Relaxed structures from a DFT study of gaseous AlHCl2; name: dichlorohydridoaluminium

They can include metastable forms and fragments. An ion may have rearranged or come apart. Learned potentials proposed many of the starting structures.

The cation of AlHCl2 (1 Al, 2 Cl and 1 H atoms, charge +1, doublet), relaxed in ωB97X-D3(BJ):
4
pbc="F F F"
Al -0.076 -0.238 0.299
H 0.326 1.039 -1.297
Cl 1.72 -0.117 1.184
Cl -1.97 -0.683 -0.186

The anion of AlHCl2 (1 Al, 2 Cl and 1 H atoms, charge -1, doublet), relaxed in ωB97X-D3(BJ):
4
pbc="F F F"
Al 0.148 -0.53 -0.151
H 0.565 0.179 -1.544
Cl 1.28 0.447 1.481
Cl -1.992 -0.096 0.214
